Relaxed surfaces of BiTiWNb (P4/nmm)

Miller indices refer to the conventional cell with roughly a = 3.3 Å, c = 14.2 Å. A slab's termination, or an adsorbate's site, needn't be the most stable one. Unless it was free, the lattice is the bulk crystal's, which may come from another functional.

A (001) slab (2 Bi, 2 Nb, 2 Ti and 2 W atoms), relaxed in r2SCAN:
8
Lattice="3.2924 0 0 0 3.2924 0 0 0 26.3798" pbc="T T F"
Bi 2.469 2.469 7.381
Ti 0.823 0.823 9.349
W 2.469 2.469 10.76
Nb 0.823 0.823 12.318
Nb 2.469 2.469 14.062
W 0.823 0.823 15.62
Ti 2.469 2.469 17.031
Bi 0.823 0.823 18.998

A (001) slab with H added as an adsorbate (8 Bi, 1 H, 8 Nb, 8 Ti and 8 W atoms), relaxed in r2SCAN with the first 16 atoms held:
33
Lattice="6.5848 0 0 0 6.5848 0 0 0 26.3798" pbc="T T F"
Bi 2.469 2.469 6.131
Bi 5.762 2.469 6.131
Bi 2.469 5.762 6.131
Bi 5.762 5.762 6.131
Ti 0.823 0.823 8.099
Ti 4.115 0.823 8.099
Ti 0.823 4.115 8.099
Ti 4.115 4.115 8.099
W 2.469 2.469 9.51
W 5.762 2.469 9.51
W 2.469 5.762 9.51
W 5.762 5.762 9.51
Nb 0.823 0.823 11.068
Nb 4.115 0.823 11.068
Nb 0.823 4.115 11.068
Nb 4.115 4.115 11.068
Nb 2.469 2.469 12.835
Nb 5.762 2.469 12.816
Nb 2.469 5.762 12.816
Nb 5.762 5.762 12.791
W 0.822 0.822 14.368
W 4.116 0.822 14.368
W 0.822 4.116 14.368
W 4.116 4.116 14.368
Ti 5.762 5.762 15.736
Ti 2.469 2.469 15.835
Ti 5.762 2.469 15.797
Ti 2.469 5.762 15.797
H 2.469 2.469 17.597
Bi 0.783 0.783 17.739
Bi 4.155 0.783 17.739
Bi 0.783 4.155 17.739
Bi 4.155 4.155 17.739

A (001) slab with H added as an adsorbate (8 Bi, 1 H, 8 Nb, 8 Ti and 8 W atoms), relaxed in r2SCAN with the first 16 atoms held:
33
Lattice="6.5848 0 0 0 6.5848 0 0 0 26.3798" pbc="T T F"
Bi 2.469 2.469 6.131
Bi 5.762 2.469 6.131
Bi 2.469 5.762 6.131
Bi 5.762 5.762 6.131
Ti 0.823 0.823 8.099
Ti 4.115 0.823 8.099
Ti 0.823 4.115 8.099
Ti 4.115 4.115 8.099
W 2.469 2.469 9.51
W 5.762 2.469 9.51
W 2.469 5.762 9.51
W 5.762 5.762 9.51
Nb 0.823 0.823 11.068
Nb 4.115 0.823 11.068
Nb 0.823 4.115 11.068
Nb 4.115 4.115 11.068
Nb 2.474 2.474 12.814
Nb 5.757 2.474 12.814
Nb 2.474 5.757 12.814
Nb 5.757 5.757 12.814
W 0.822 0.822 14.327
W 4.116 0.822 14.377
W 0.822 4.116 14.377
W 4.116 4.116 14.384
Ti 2.467 2.467 15.801
Ti 5.763 2.467 15.802
Ti 2.467 5.763 15.802
Ti 5.763 5.763 15.804
Bi 0.824 0.824 17.597
Bi 4.114 0.824 17.792
Bi 0.824 4.114 17.792
Bi 4.114 4.114 17.804
H 0.815 0.815 19.426
